Relaxed structures from a DFT study of the gas-phase ligand exchange Nb((CH3)3CN)(N(CH3)2)3 + AlH3 → NbH((CH3)3CN)(N(CH3)2)2 + AlH2(N(CH3)2)

They can include metastable forms and fragments. Learned potentials proposed many of the starting structures.

A free molecule (8 C, 22 H, 3 N and 1 Nb atoms, singlet), relaxed in ωB97X-D3(BJ):
34
pbc="F F F"
Nb -0.58 -0.961 -0.08
C 1.462 2.392 -0.517
H 2.048 3.199 -0.985
H 0.544 2.828 -0.094
H 2.052 1.967 0.31
C 1.115 1.302 -1.542
C 2.398 0.676 -2.107
H 3.003 0.241 -1.297
H 3.006 1.432 -2.63
H 2.147 -0.127 -2.817
C 0.268 1.89 -2.679
H -0.66 2.33 -2.28
H 0.823 2.676 -3.216
H -0.007 1.1 -3.394
N 0.351 0.274 -0.875
C -2.649 1.282 0.53
H -1.976 1.838 -0.137
H -2.656 1.784 1.517
H -3.674 1.342 0.118
N -2.211 -0.096 0.642
C -3.069 -0.873 1.523
H -4.11 -0.895 1.151
H -2.731 -1.921 1.585
H -3.082 -0.464 2.551
C 1.988 -1.63 1.586
H 2.63 -2.514 1.412
H 2.055 -1.376 2.662
H 2.392 -0.789 1.007
N 0.619 -1.891 1.189
C 0.019 -2.994 1.922
H -0.053 -2.787 3.007
H 0.596 -3.927 1.786
H -1 -3.206 1.55
H -1.057 -2.104 -1.398

The products' complex (1 Al, 10 C, 30 H, 4 N and 1 Nb atoms, singlet), relaxed in ωB97X-D3(BJ):
46
pbc="F F F"
Nb -0.673 0.097 0.25
C 2.244 0.093 -2.453
H 1.963 -0.97 -2.484
H 2.927 0.236 -1.601
H 2.789 0.342 -3.378
C 0.999 0.979 -2.306
C 1.407 2.453 -2.178
H 0.514 3.089 -2.079
H 1.97 2.781 -3.066
H 2.041 2.599 -1.29
C 0.066 0.789 -3.511
H 0.57 1.088 -4.445
H -0.237 -0.266 -3.598
H -0.843 1.395 -3.387
N 0.282 0.591 -1.111
C 2.084 -0.048 1.645
H 2.51 -0.116 0.637
H 2.81 -0.474 2.362
H 1.942 1.018 1.895
N 0.808 -0.776 1.7
C 0.308 -0.778 3.081
H -0.665 -1.288 3.147
H 0.186 0.252 3.459
H 0.998 -1.317 3.753
C -2.178 1.452 2.28
H -3.122 1.982 2.056
H -2.426 0.374 2.321
H -1.84 1.752 3.29
N -1.17 1.709 1.266
C -0.849 3.114 1.123
H -1.744 3.702 0.844
H -0.088 3.246 0.343
H -0.456 3.532 2.07
C -2.061 -2.64 0.787
H -3 -2.266 0.348
H -2.016 -2.306 1.836
H -2.09 -3.745 0.805
N -0.902 -2.149 0.031
C -1.011 -2.581 -1.368
H -0.123 -2.259 -1.929
H -1.902 -2.139 -1.844
H -1.085 -3.683 -1.436
Al 0.784 -2.516 0.872
H 0.639 -3.657 1.988
H -2.303 -0.089 -0.502
H 1.943 -2.603 -0.224

An intermediate (1 Al, 10 C, 30 H, 4 N and 1 Nb atoms, singlet), relaxed in ωB97X-D3(BJ):
46
pbc="F F F"
Nb 0.123 -0.318 0.518
C -0.632 1.135 -3.114
H -0.438 1.527 -4.126
H -1.215 1.886 -2.558
H -1.234 0.218 -3.205
C 0.686 0.832 -2.389
C 1.47 -0.25 -3.145
H 0.873 -1.172 -3.211
H 2.408 -0.482 -2.617
H 1.715 0.088 -4.165
C 1.527 2.108 -2.245
H 0.974 2.873 -1.68
H 1.78 2.519 -3.235
H 2.462 1.893 -1.706
N 0.39 0.332 -1.065
C -2.37 -1.473 1.764
H -2.475 -0.584 2.409
H -1.623 -2.149 2.215
H -3.329 -2.02 1.759
N -1.962 -1.093 0.408
C -2.925 -0.163 -0.185
H -2.618 0.086 -1.209
H -3.935 -0.611 -0.222
H -2.981 0.77 0.4
C 3.216 -0.743 0.711
H 3.224 0.015 -0.084
H 3.943 -0.431 1.487
H 3.577 -1.7 0.282
N 1.886 -0.873 1.262
C 1.803 -1.851 2.326
H 0.755 -1.991 2.656
H 2.164 -2.848 2.004
H 2.379 -1.544 3.22
C -0.294 1.158 3.07
H 0.475 1.855 3.459
H 0.011 0.143 3.377
H -1.246 1.385 3.59
N -0.423 1.254 1.63
C -0.828 2.574 1.199
H -1.81 2.862 1.627
H -0.097 3.346 1.512
H -0.911 2.607 0.104
Al -1.348 -2.588 -0.621
H -1.846 -3.965 0.019
H -1.498 -2.329 -2.186
H 0.198 -2.288 -0.039

The reactants' complex (1 Al, 10 C, 30 H, 4 N and 1 Nb atoms, singlet), relaxed in ωB97X-D3(BJ):
46
pbc="F F F"
Nb -0.143 -0.576 0.366
C 1.98 1.934 -1.325
H 2.228 2.882 -1.831
H 2.868 1.283 -1.349
H 1.742 2.156 -0.273
C 0.793 1.238 -2.004
C -0.452 2.13 -1.944
H -0.684 2.396 -0.903
H -1.32 1.604 -2.37
H -0.293 3.059 -2.514
C 1.135 0.942 -3.472
H 2.035 0.31 -3.545
H 1.335 1.875 -4.022
H 0.303 0.418 -3.966
N 0.543 -0.033 -1.304
C -2.425 -2.136 -0.927
H -2.424 -3.241 -0.89
H -1.859 -1.83 -1.818
H -3.472 -1.797 -1.042
N -1.832 -1.575 0.276
C -2.526 -1.972 1.487
H -2.064 -1.509 2.373
H -3.584 -1.651 1.46
H -2.508 -3.069 1.625
C 0.898 -1.179 3.11
H -0.158 -0.93 3.297
H 1.069 -2.226 3.423
H 1.51 -0.528 3.764
N 1.238 -0.974 1.714
C 2.647 -1.203 1.439
H 2.87 -1.049 0.375
H 3.279 -0.514 2.032
H 2.938 -2.238 1.697
C -2.244 1.511 1.182
H -2.682 1.616 2.193
H -2.853 0.8 0.607
H -2.318 2.499 0.689
N -0.865 1.057 1.258
C -0.046 1.991 2.014
H 0 2.98 1.519
H -0.461 2.151 3.029
H 0.981 1.613 2.115
Al 1.155 -1.721 -1.922
H 2.754 -1.818 -1.989
H 0.595 -2.361 -0.486
H 0.317 -2.315 -3.149
